Relaxed structures from a DFT study of SiH2(NHtBu)2 adsorbed on bare α-quartz SiO2(0001), closed by siloxane bridges

They can include metastable forms and reference structures, such as a clean host or a free molecule. Learned potentials proposed many of the starting structures, and made any amorphous part.

A slab (C8H36N2O77Si36), relaxed in r2SCAN+rVV10 with the first 56 atoms held:
159
Lattice="12.8783 0 0 -6.4392 11.153 0 0 0 32" pbc="T T F"
O 4.898 0.035 5
H 0.004 0.703 5.009
O 0.299 1.628 5
H 8.283 2.296 5.009
O 8.578 3.221 5
H 3.683 3.89 5.009
O 3.978 4.815 5
H -0.916 5.483 5.009
O -0.621 6.408 5
H 7.363 7.076 5.009
O 7.658 8.001 5
H 2.764 8.669 5.009
O 3.058 9.595 5
H -1.836 10.263 5.009
H 6.634 0.006 5.192
H 2.035 1.599 5.192
H 10.314 3.192 5.192
H 5.714 4.786 5.192
H 1.115 6.379 5.192
H -3.485 7.972 5.192
H 4.794 9.565 5.192
O 7.541 0.274 5.441
O 2.942 1.867 5.441
O -1.658 3.46 5.441
O 6.621 5.053 5.441
O 2.022 6.647 5.441
O -2.578 8.24 5.441
O 5.701 9.833 5.441
Si 4.106 0.968 6.098
Si -0.493 2.562 6.098
Si 7.786 4.155 6.098
Si 3.187 5.748 6.098
Si -1.413 7.341 6.098
Si 6.866 8.935 6.098
Si 2.267 10.528 6.098
O 9.677 0.513 6.697
O 5.077 2.107 6.697
O 0.478 3.7 6.697
O 8.757 5.293 6.697
O 4.157 6.887 6.697
O -0.442 8.48 6.697
O -5.042 10.073 6.697
O -0.869 1.538 7.291
O 7.41 3.131 7.291
O 2.81 4.724 7.291
O -1.789 6.317 7.291
O 6.49 7.911 7.291
O 1.891 9.504 7.291
O -2.709 11.097 7.291
Si 10.744 0.739 7.89
Si 6.144 2.333 7.89
Si 1.545 3.926 7.89
Si -3.054 5.519 7.89
Si 5.224 7.113 7.89
Si 0.625 8.706 7.89
Si -3.974 10.299 7.89
O 6.546 0.881 8.457
O 1.943 2.475 8.462
O 10.223 4.066 8.455
O 5.62 5.66 8.459
O 1.034 7.255 8.452
O -3.577 8.845 8.454
O 4.706 10.441 8.461
O 10.143 1.571 9.129
O 5.552 3.168 9.133
O 0.955 4.762 9.133
O -3.644 6.354 9.134
O 4.636 7.949 9.135
O 0.034 9.54 9.134
O -4.56 11.135 9.136
Si 1.864 1.481 9.724
Si 10.135 3.071 9.714
Si 5.539 4.667 9.72
Si 0.945 6.263 9.712
Si -3.659 7.855 9.718
Si 4.623 9.448 9.723
Si 0.023 11.041 9.718
O 5.149 0 10.666
O 7.706 0.238 10.689
O 0.554 1.581 10.677
O 3.107 1.841 10.694
O 8.823 3.18 10.663
O -1.495 3.412 10.681
O 4.229 4.771 10.674
O 6.783 5.022 10.689
O -0.371 6.379 10.653
O 2.185 6.614 10.69
O 7.906 7.961 10.666
O -2.418 8.216 10.687
O 3.311 9.548 10.674
O 5.864 9.805 10.695
Si 7.831 0.318 12.304
Si 0.511 1.429 12.302
Si 3.233 1.91 12.31
Si 8.787 3.025 12.288
Si -1.366 3.496 12.295
Si 4.189 4.618 12.299
Si 6.914 5.098 12.304
Si -0.421 6.208 12.274
Si 2.31 6.689 12.303
Si 7.867 7.807 12.292
Si -2.287 8.288 12.303
Si 3.266 9.399 12.299
Si 5.991 9.875 12.311
Si -1.33 10.993 12.291
O 8.864 1.474 12.704
O 4.263 3.068 12.717
O -0.331 4.657 12.675
O 7.948 6.254 12.7
O 3.335 7.847 12.716
O -1.246 9.439 12.693
O -5.855 11.03 12.718
O -1.765 6.862 12.836
O 3.761 0.492 12.855
O 6.378 0.601 12.933
O -0.837 2.086 12.859
O 1.78 2.188 12.943
O 7.441 3.682 12.854
O 10.06 3.783 12.922
O 2.841 5.276 12.86
O 5.461 5.377 12.939
O 0.851 6.962 12.931
O 6.518 8.456 12.855
O -3.742 8.568 12.931
O 1.919 10.055 12.858
O 4.537 10.153 12.942
H 1.167 4.555 14.912
H -2.997 5.823 14.876
H 0.074 6.828 15.111
H 8.579 4.701 15.274
H -4.498 7.812 15.441
H -1.797 8.443 15.413
C 9.414 5.268 15.691
H 7.055 6.667 15.733
H -0.191 3.868 15.813
H 2.395 6.577 15.826
C 0.78 4.358 15.915
N -0.3 6.548 16.009
H 10.151 4.565 16.085
C 7.898 7.188 16.197
H 1.469 3.669 16.411
Si -1.471 7.636 16.627
C 0.639 5.658 16.711
C 8.91 6.197 16.789
C 2.007 6.339 16.821
H 7.505 7.846 16.975
H 2.734 5.692 17.318
N -2.831 6.916 17.383
H 1.925 7.27 17.385
H 7.378 4.831 17.494
H -0.978 8.549 17.698
C 8.241 5.373 17.887
H -0.873 4.867 18.051
C 0.105 5.346 18.106
H 8.945 4.652 18.305
H -3.08 7.343 18.265
H 0.795 4.678 18.624
H 7.89 6.019 18.697
H 0.004 6.255 18.703

A slab (C8H36N2O77Si36), relaxed in r2SCAN+rVV10 with the first 56 atoms held:
159
Lattice="12.8783 0 0 -6.4392 11.153 0 0 0 32" pbc="T T F"
O 4.898 0.035 5
H 0.004 0.703 5.009
O 0.299 1.628 5
H 8.283 2.296 5.009
O 8.578 3.221 5
H 3.683 3.89 5.009
O 3.978 4.815 5
H -0.916 5.483 5.009
O -0.621 6.408 5
H 7.363 7.076 5.009
O 7.658 8.001 5
H 2.764 8.669 5.009
O 3.058 9.595 5
H -1.836 10.263 5.009
H 6.634 0.006 5.192
H 2.035 1.599 5.192
H 10.314 3.192 5.192
H 5.714 4.786 5.192
H 1.115 6.379 5.192
H -3.485 7.972 5.192
H 4.794 9.565 5.192
O 7.541 0.274 5.441
O 2.942 1.867 5.441
O -1.658 3.46 5.441
O 6.621 5.053 5.441
O 2.022 6.647 5.441
O -2.578 8.24 5.441
O 5.701 9.833 5.441
Si 4.106 0.968 6.098
Si -0.493 2.562 6.098
Si 7.786 4.155 6.098
Si 3.187 5.748 6.098
Si -1.413 7.341 6.098
Si 6.866 8.935 6.098
Si 2.267 10.528 6.098
O 9.677 0.513 6.697
O 5.077 2.107 6.697
O 0.478 3.7 6.697
O 8.757 5.293 6.697
O 4.157 6.887 6.697
O -0.442 8.48 6.697
O -5.042 10.073 6.697
O -0.869 1.538 7.291
O 7.41 3.131 7.291
O 2.81 4.724 7.291
O -1.789 6.317 7.291
O 6.49 7.911 7.291
O 1.891 9.504 7.291
O -2.709 11.097 7.291
Si 10.744 0.739 7.89
Si 6.144 2.333 7.89
Si 1.545 3.926 7.89
Si -3.054 5.519 7.89
Si 5.224 7.113 7.89
Si 0.625 8.706 7.89
Si -3.974 10.299 7.89
O 6.55 0.881 8.453
O 1.94 2.472 8.457
O 10.22 4.066 8.456
O 5.623 5.66 8.458
O 1.032 7.254 8.454
O -3.576 8.846 8.456
O 4.707 10.442 8.462
O 10.141 1.571 9.128
O 5.554 3.167 9.134
O 0.959 4.763 9.135
O -3.643 6.355 9.135
O 4.635 7.949 9.134
O 0.036 9.541 9.134
O -4.562 11.134 9.135
Si 1.861 1.481 9.719
Si 10.132 3.07 9.715
Si 5.542 4.667 9.719
Si 0.947 6.264 9.716
Si -3.657 7.856 9.72
Si 4.622 9.447 9.723
Si 0.026 11.042 9.715
O 5.149 0.002 10.658
O 7.706 0.242 10.69
O 0.551 1.579 10.673
O 3.104 1.844 10.688
O 8.824 3.179 10.669
O -1.497 3.41 10.68
O 4.229 4.77 10.669
O 6.784 5.02 10.691
O -0.365 6.377 10.662
O 2.188 6.62 10.691
O 7.908 7.962 10.67
O -2.419 8.217 10.692
O 3.311 9.55 10.674
O 5.865 9.801 10.695
Si 7.83 0.321 12.305
Si 0.508 1.427 12.297
Si 3.232 1.912 12.303
Si 8.788 3.029 12.295
Si -1.366 3.497 12.294
Si 4.189 4.618 12.294
Si 6.913 5.097 12.306
Si -0.414 6.203 12.285
Si 2.31 6.69 12.306
Si 7.869 7.805 12.295
Si -2.284 8.279 12.309
Si 3.266 9.399 12.299
Si 5.992 9.874 12.31
Si -1.332 10.992 12.28
O 8.862 1.476 12.71
O 4.263 3.067 12.713
O -0.318 4.646 12.668
O 7.946 6.254 12.703
O 3.336 7.849 12.719
O -1.25 9.441 12.692
O -5.855 11.03 12.716
O 3.757 0.49 12.843
O -1.766 6.852 12.832
O 6.373 0.598 12.93
O -0.84 2.083 12.857
O 1.779 2.186 12.939
O 7.441 3.682 12.858
O 10.063 3.785 12.928
O 2.842 5.274 12.853
O 5.459 5.377 12.936
O 0.854 6.961 12.941
O 6.523 8.459 12.861
O -3.739 8.563 12.942
O 1.919 10.058 12.858
O 4.538 10.153 12.942
H 1.133 4.191 14.761
H 0.035 9.514 14.955
H -3.231 6.078 15.218
H 0.033 6.465 15.32
H -2.148 10.854 15.314
H -2.931 8.624 15.373
H -1.101 3.288 15.491
C 1.346 4.463 15.795
H 2.013 5.332 15.79
N -0.599 5.914 15.881
N -2.143 8.249 15.88
C 0.054 9.364 16.035
Si -2.168 6.555 16.145
H 0.597 8.44 16.242
H 1.879 3.636 16.269
C -2.077 10.622 16.379
C -0.865 3.562 16.521
H 0.607 10.188 16.494
C 0.06 4.781 16.553
C -1.372 9.286 16.594
H -3.089 10.593 16.791
H 4.909 0.279 16.866
H -0.392 2.707 17.008
H -1.801 3.769 17.045
H -2.571 6.117 17.514
C 0.402 5.135 18.006
H 1.067 6.001 18.035
C -1.311 8.973 18.09
H -0.823 8.011 18.265
H 0.9 4.302 18.507
H -2.315 8.928 18.516
H -0.503 5.379 18.566
H -0.74 9.737 18.62

A slab (C8H36N2O77Si36), relaxed in r2SCAN+rVV10 with the first 56 atoms held:
159
Lattice="12.8783 0 0 -6.4392 11.153 0 0 0 32" pbc="T T F"
O 4.898 0.035 5
H 0.004 0.703 5.009
O 0.299 1.628 5
H 8.283 2.296 5.009
O 8.578 3.221 5
H 3.683 3.89 5.009
O 3.978 4.815 5
H -0.916 5.483 5.009
O -0.621 6.408 5
H 7.363 7.076 5.009
O 7.658 8.001 5
H 2.764 8.669 5.009
O 3.058 9.595 5
H -1.836 10.263 5.009
H 6.634 0.006 5.192
H 2.035 1.599 5.192
H 10.314 3.192 5.192
H 5.714 4.786 5.192
H 1.115 6.379 5.192
H -3.485 7.972 5.192
H 4.794 9.565 5.192
O 7.541 0.274 5.441
O 2.942 1.867 5.441
O -1.658 3.46 5.441
O 6.621 5.053 5.441
O 2.022 6.647 5.441
O -2.578 8.24 5.441
O 5.701 9.833 5.441
Si 4.106 0.968 6.098
Si -0.493 2.562 6.098
Si 7.786 4.155 6.098
Si 3.187 5.748 6.098
Si -1.413 7.341 6.098
Si 6.866 8.935 6.098
Si 2.267 10.528 6.098
O 9.677 0.513 6.697
O 5.077 2.107 6.697
O 0.478 3.7 6.697
O 8.757 5.293 6.697
O 4.157 6.887 6.697
O -0.442 8.48 6.697
O -5.042 10.073 6.697
O -0.869 1.538 7.291
O 7.41 3.131 7.291
O 2.81 4.724 7.291
O -1.789 6.317 7.291
O 6.49 7.911 7.291
O 1.891 9.504 7.291
O -2.709 11.097 7.291
Si 10.744 0.739 7.89
Si 6.144 2.333 7.89
Si 1.545 3.926 7.89
Si -3.054 5.519 7.89
Si 5.224 7.113 7.89
Si 0.625 8.706 7.89
Si -3.974 10.299 7.89
O 1.032 7.252 8.446
O 6.54 0.879 8.458
O 1.943 2.474 8.461
O 10.221 4.065 8.454
O 5.623 5.66 8.457
O -3.578 8.845 8.456
O 4.707 10.441 8.46
O 10.143 1.571 9.129
O 5.556 3.168 9.134
O 0.956 4.762 9.134
O -3.64 6.355 9.136
O 4.636 7.948 9.135
O 0.038 9.539 9.137
O -4.563 11.134 9.134
Si 1.863 1.48 9.722
Si 10.133 3.071 9.714
Si 5.542 4.668 9.719
Si 0.944 6.264 9.709
Si -3.658 7.856 9.72
Si 4.624 9.448 9.721
Si 0.022 11.04 9.72
O -0.375 6.379 10.648
O 7.705 0.245 10.689
O 0.553 1.582 10.675
O 3.107 1.835 10.693
O 8.822 3.181 10.665
O -1.497 3.414 10.681
O 4.228 4.771 10.666
O 6.783 5.025 10.691
O 2.182 6.624 10.685
O 7.907 7.957 10.67
O -2.418 8.223 10.689
O 3.311 9.55 10.67
O 5.865 9.805 10.694
O -1.288 11.143 10.673
Si 7.832 0.324 12.304
Si 0.508 1.431 12.301
Si 3.233 1.909 12.308
Si 8.786 3.031 12.291
Si -1.368 3.5 12.295
Si 4.185 4.62 12.291
Si 6.909 5.099 12.307
Si -0.423 6.209 12.269
Si 2.307 6.692 12.299
Si 7.866 7.806 12.296
Si -2.291 8.286 12.306
Si 3.266 9.401 12.295
Si 5.991 9.877 12.31
Si -1.33 10.99 12.299
O 8.865 1.479 12.706
O 4.26 3.07 12.712
O -0.324 4.656 12.668
O 7.941 6.255 12.711
O 3.332 7.85 12.716
O -1.253 9.438 12.712
O -5.857 11.033 12.717
O 2.835 5.276 12.843
O -1.767 6.861 12.835
O 3.763 0.494 12.86
O 6.379 0.599 12.937
O -0.84 2.089 12.858
O 1.78 2.188 12.941
O 7.438 3.682 12.855
O 10.059 3.79 12.925
O 5.454 5.379 12.935
O 0.846 6.968 12.924
O 6.517 8.459 12.857
O -3.743 8.566 12.937
O 1.919 10.058 12.853
O 4.536 10.155 12.939
H 1.088 4.589 14.899
H 0.047 7.366 15.044
H 0.487 9.707 15.04
H 2.532 3.691 15.341
H -1.418 5.274 15.307
H -0.384 2.718 15.72
C 1.785 4.393 15.717
H 2.359 8.139 15.776
H 2.284 5.327 15.98
N -0.202 7.329 16.022
H 1.068 1.772 16.091
C 0.129 9.734 16.071
H -0.95 9.903 16.055
C 0.358 2.501 16.492
Si -0.897 5.865 16.572
H 0.611 10.575 16.577
C 1.968 8.201 16.796
C 0.449 8.412 16.771
C 1.068 3.792 16.922
H -0.158 2.046 17.34
H 2.21 7.271 17.312
H 2.476 9.025 17.303
N 0.096 4.763 17.446
H -2.004 6.122 17.527
H 2.818 2.748 17.677
C 2.085 3.482 18.02
C -0.089 8.438 18.198
H -1.17 8.585 18.201
H 2.611 4.39 18.318
H -0.289 4.461 18.331
H 0.136 7.505 18.72
H 0.373 9.255 18.755
H 1.586 3.071 18.902

A slab (C8H36N2O77Si36), relaxed in r2SCAN+rVV10 with the first 56 atoms held:
159
Lattice="12.8783 0 0 -6.4392 11.153 0 0 0 32" pbc="T T F"
O 4.898 0.035 5
H 0.004 0.703 5.009
O 0.299 1.628 5
H 8.283 2.296 5.009
O 8.578 3.221 5
H 3.683 3.89 5.009
O 3.978 4.815 5
H -0.916 5.483 5.009
O -0.621 6.408 5
H 7.363 7.076 5.009
O 7.658 8.001 5
H 2.764 8.669 5.009
O 3.058 9.595 5
H -1.836 10.263 5.009
H 6.634 0.006 5.192
H 2.035 1.599 5.192
H 10.314 3.192 5.192
H 5.714 4.786 5.192
H 1.115 6.379 5.192
H -3.485 7.972 5.192
H 4.794 9.565 5.192
O 7.541 0.274 5.441
O 2.942 1.867 5.441
O -1.658 3.46 5.441
O 6.621 5.053 5.441
O 2.022 6.647 5.441
O -2.578 8.24 5.441
O 5.701 9.833 5.441
Si 4.106 0.968 6.098
Si -0.493 2.562 6.098
Si 7.786 4.155 6.098
Si 3.187 5.748 6.098
Si -1.413 7.341 6.098
Si 6.866 8.935 6.098
Si 2.267 10.528 6.098
O 9.677 0.513 6.697
O 5.077 2.107 6.697
O 0.478 3.7 6.697
O 8.757 5.293 6.697
O 4.157 6.887 6.697
O -0.442 8.48 6.697
O -5.042 10.073 6.697
O -0.869 1.538 7.291
O 7.41 3.131 7.291
O 2.81 4.724 7.291
O -1.789 6.317 7.291
O 6.49 7.911 7.291
O 1.891 9.504 7.291
O -2.709 11.097 7.291
Si 10.744 0.739 7.89
Si 6.144 2.333 7.89
Si 1.545 3.926 7.89
Si -3.054 5.519 7.89
Si 5.224 7.113 7.89
Si 0.625 8.706 7.89
Si -3.974 10.299 7.89
O 6.556 0.882 8.449
O 1.945 2.474 8.458
O 10.229 4.069 8.458
O 5.62 5.659 8.455
O 1.022 7.256 8.465
O -3.574 8.845 8.452
O 4.701 10.439 8.459
O 10.157 1.576 9.134
O 5.552 3.165 9.134
O 0.955 4.763 9.134
O -3.655 6.351 9.129
O 4.635 7.948 9.134
O 0.031 9.544 9.131
O -4.562 11.134 9.135
Si 1.862 1.482 9.72
Si 10.146 3.076 9.72
Si 5.54 4.667 9.717
Si 0.942 6.261 9.726
Si -3.662 7.851 9.711
Si 4.621 9.448 9.722
Si 0.027 11.045 9.71
O 5.147 0.018 10.65
O 7.708 0.237 10.686
O 0.551 1.59 10.67
O 3.104 1.839 10.692
O 8.831 3.18 10.667
O -1.492 3.433 10.693
O 4.23 4.771 10.67
O 6.786 5.022 10.683
O -0.368 6.362 10.681
O 2.185 6.615 10.697
O 7.906 7.964 10.66
O -2.41 8.19 10.675
O 3.309 9.549 10.674
O 5.863 9.807 10.692
Si 7.835 0.316 12.301
Si 0.508 1.431 12.295
Si 3.231 1.916 12.306
Si 8.787 3.025 12.292
Si -1.367 3.505 12.309
Si 4.19 4.621 12.296
Si 6.915 5.1 12.297
Si -0.411 6.214 12.307
Si 2.314 6.691 12.312
Si 7.868 7.811 12.286
Si -2.282 8.287 12.288
Si 3.269 9.398 12.3
Si 5.992 9.876 12.309
Si -1.329 11.001 12.271
O 8.863 1.474 12.706
O 4.265 3.069 12.712
O -0.341 4.663 12.722
O 7.953 6.256 12.694
O 3.345 7.847 12.715
O -1.243 9.446 12.66
O -5.851 11.033 12.701
O 6.516 8.453 12.845
O 3.766 0.497 12.855
O 6.378 0.601 12.924
O -0.839 2.088 12.857
O 1.779 2.189 12.94
O 7.44 3.683 12.851
O 10.056 3.784 12.936
O 2.844 5.274 12.86
O 5.463 5.381 12.931
O -1.757 6.879 12.867
O 0.861 6.97 12.946
O -3.736 8.575 12.912
O 1.921 10.055 12.858
O 4.539 10.158 12.939
H 8.702 5.099 14.999
H -0.261 9.458 15.022
H -2.816 10.755 15.129
H 6.613 6.558 15.249
H -5.156 9.739 15.22
H -3.325 7.224 15.284
H 5.632 0.745 15.537
N -2.775 10.116 15.909
C 8.795 5.097 16.087
N -3.852 7.51 16.098
H -0.874 8.184 16.087
C -0.482 9.204 16.06
Si -4.182 9.195 16.211
H 9.852 4.979 16.339
C 6.76 6.531 16.331
H 8.25 4.235 16.477
C 5.467 0.451 16.578
H 0.454 9.23 16.623
H 6.183 5.696 16.736
C 8.248 6.396 16.674
H 6.35 7.455 16.748
C -1.509 10.176 16.656
H 4.759 1.151 17.026
H 6.42 0.536 17.103
H -4.781 9.384 17.559
C -1.765 9.804 18.115
C 8.427 6.377 18.194
H -2.165 8.789 18.193
H -3.397 6.25 18.446
H 7.861 5.554 18.637
H 8.077 7.308 18.641
H -2.479 10.492 18.57
H -0.834 9.841 18.683

The free adsorbate (C8H22N2Si), relaxed in r2SCAN+rVV10:
33
C8H22N2Si
Si 0.218 1.607 -0.254
H -0.084 2.324 -1.526
H 0.75 2.568 0.754
C -2.818 -0.702 1.116
C -2.309 0.236 0.022
C -3.427 1.2 -0.392
C -1.869 -0.584 -1.188
N -1.163 0.988 0.549
H -3.686 -1.269 0.772
H -2.036 -1.404 1.41
H -3.117 -0.134 2.001
H -3.072 1.88 -1.169
H -4.296 0.659 -0.775
H -3.75 1.799 0.462
H -2.714 -1.155 -1.575
H -1.068 -1.274 -0.92
H -1.504 0.061 -1.991
H -1.382 1.441 1.425
C 3.625 0.341 0.169
C 2.287 -0.389 0.002
C 1.69 -0.68 1.376
C 2.51 -1.705 -0.745
N 1.353 0.434 -0.776
H 4.063 0.561 -0.807
H 3.476 1.286 0.695
H 4.339 -0.262 0.735
H 1.524 0.242 1.939
H 0.733 -1.194 1.283
H 2.373 -1.305 1.953
H 2.917 -1.516 -1.742
H 1.568 -2.243 -0.858
H 3.216 -2.344 -0.21
H 1.649 0.531 -1.737
